Relaxed surfaces of Tl2SnS2Se (C2/m)

Miller indices refer to the conventional cell with roughly a = 23.3 Å, b = 3.9 Å, c = 7.7 Å, beta = 91.0°. A slab's termination, or an adsorbate's site, needn't be the most stable one. Unless it was free, the lattice is the bulk crystal's, which may come from another functional.

A (100) slab (4 S, 2 Se, 2 Sn and 4 Tl atoms), relaxed in r2SCAN:
12
Lattice="3.9054 0 0 0 7.5891 0 0 0 24.5967" pbc="T T F"
S 0 5.23 7.215
Tl 0 1.531 8.504
Sn 1.953 5.228 8.719
S 1.953 3.295 10.114
Se 1.953 7.192 10.278
Tl 0 5.179 12.037
Tl 0 1.539 12.56
Se 1.953 7.114 14.318
S 1.953 3.422 14.483
Sn 1.953 1.489 15.878
Tl 0 5.186 16.093
S 0 1.487 17.381

A (100) slab (4 S, 2 Se, 2 Sn and 4 Tl atoms), relaxed in r2SCAN:
12
Lattice="3.9054 0 0 0 7.5891 0 0 0 25.7313" pbc="T T F"
Tl 0 2.037 7.41
Se 1.953 7.581 8.956
S 1.953 3.756 9.163
Sn 1.953 1.867 10.603
Tl 0 5.635 10.666
S 0 1.855 12.12
S 1.953 5.516 13.611
Tl 1.953 1.736 15.065
Sn 0 5.504 15.128
S 0 3.615 16.569
Se 0 7.379 16.776
Tl 1.953 5.334 18.322

A (40-1) slab (12 S, 6 Se, 6 Sn and 12 Tl atoms), relaxed in r2SCAN:
36
Lattice="3.9054 0 0 1.9527 19.0908 0 0 0 29.4607" pbc="T T F"
S 1.953 14.568 7.268
Sn 3.905 15.481 8.454
Se 3.905 17.961 8.763
Tl 3.905 1.44 8.921
S 1.953 4.438 9.212
Tl 3.905 6.573 9.62
Tl 1.953 12.397 10.41
S 3.905 14.658 10.712
Tl 1.953 17.322 11.176
Sn 1.953 3.767 11.484
Se 1.953 1.287 11.571
S 1.953 8.496 11.802
S 3.905 4.838 12.589
Sn 3.905 9.418 13.025
Se 3.905 11.913 13.069
Tl 1.953 14.868 13.753
S 3.905 17.576 14.172
Tl 3.905 0.835 14.252
Tl 1.953 6.362 15.208
S 3.905 8.712 15.289
Tl 1.953 11.419 15.708
Se 3.905 14.375 16.392
Sn 3.905 16.87 16.436
S 1.953 2.359 16.872
S 1.953 17.792 17.659
Se 3.905 5.91 17.89
Sn 3.905 3.429 17.976
Tl 1.953 8.966 18.285
S 3.905 11.629 18.749
Tl 1.953 13.891 19.051
Tl 1.953 0.624 19.841
S 3.905 2.759 20.249
Tl 1.953 5.756 20.539
Se 3.905 8.326 20.698
Sn 3.905 10.807 21.006
S 1.953 11.719 22.193

A (20-1) slab (8 S, 4 Se, 4 Sn and 8 Tl atoms), relaxed in r2SCAN:
24
Lattice="3.9054 0 0 1.9527 13.9637 0 0 0 26.3838" pbc="T T F"
Tl 3.905 10.061 7.465
S 1.953 7.874 7.699
Tl 3.905 4.961 8.426
S 1.953 12.655 8.808
Se 1.953 2.381 9.056
Sn 3.905 13.928 9.655
Sn 1.953 7.969 10.066
S 3.905 9.34 10.768
Se 1.953 5.648 10.946
Tl 3.905 2.65 11.572
S 3.905 13.915 12.04
Tl 1.953 11.732 12.716
Tl 3.905 6.238 13.668
S 1.953 4.055 14.344
Tl 3.905 1.356 14.812
Se 3.905 12.322 15.437
S 1.953 8.63 15.616
Sn 3.905 10.001 16.318
Sn 1.953 4.041 16.729
Se 1.953 1.625 17.328
S 3.905 5.314 17.576
Tl 1.953 13.008 17.958
S 3.905 10.095 18.684
Tl 1.953 7.909 18.918

A (30-1) slab (16 S, 8 Se, 8 Sn and 16 Tl atoms), relaxed in r2SCAN:
48
Lattice="3.9054 0 0 0 32.5775 0 0 0 26.9134" pbc="T T F"
S 0 27.72 7.121
S 1.953 4.346 7.796
Tl 0 1.363 7.915
Tl 0 6.537 7.976
Sn 1.953 28.812 8.149
Se 1.953 31.308 8.082
S 1.953 8.726 9.88
Sn 1.953 3.978 10.134
Se 1.953 1.529 10.546
S 1.953 28.318 10.502
Tl 0 26.095 10.566
Tl 0 31.089 10.557
S 0 17.873 10.717
Tl 1.953 14.832 10.9
Tl 1.953 20.033 10.881
Sn 0 9.758 11.004
Se 0 12.249 10.959
S 0 5.185 11.087
S 0 22.307 12.932
Sn 0 17.51 13.06
Tl 0 1.54 13.334
S 0 9.221 13.328
Se 1.953 25.983 13.384
Tl 0 29.133 13.419
Tl 1.953 11.931 13.495
Se 0 15.08 13.529
Tl 1.953 6.946 13.58
S 1.953 31.842 13.586
Sn 1.953 23.553 13.853
S 1.953 18.756 13.981
S 1.953 3.3 15.826
Sn 1.953 31.305 15.909
Tl 0 21.03 16.032
Tl 0 26.231 16.014
Se 1.953 28.814 15.954
S 1.953 23.19 16.196
Tl 1.953 14.968 16.347
Se 0 6.956 16.367
Tl 1.953 9.974 16.356
S 0 12.745 16.412
Sn 0 4.508 16.779
S 0 32.337 17.033
Se 0 9.755 18.832
Sn 0 12.251 18.764
Tl 1.953 1.948 18.938
Tl 1.953 7.123 18.999
S 0 4.14 19.118
S 1.953 13.343 19.792
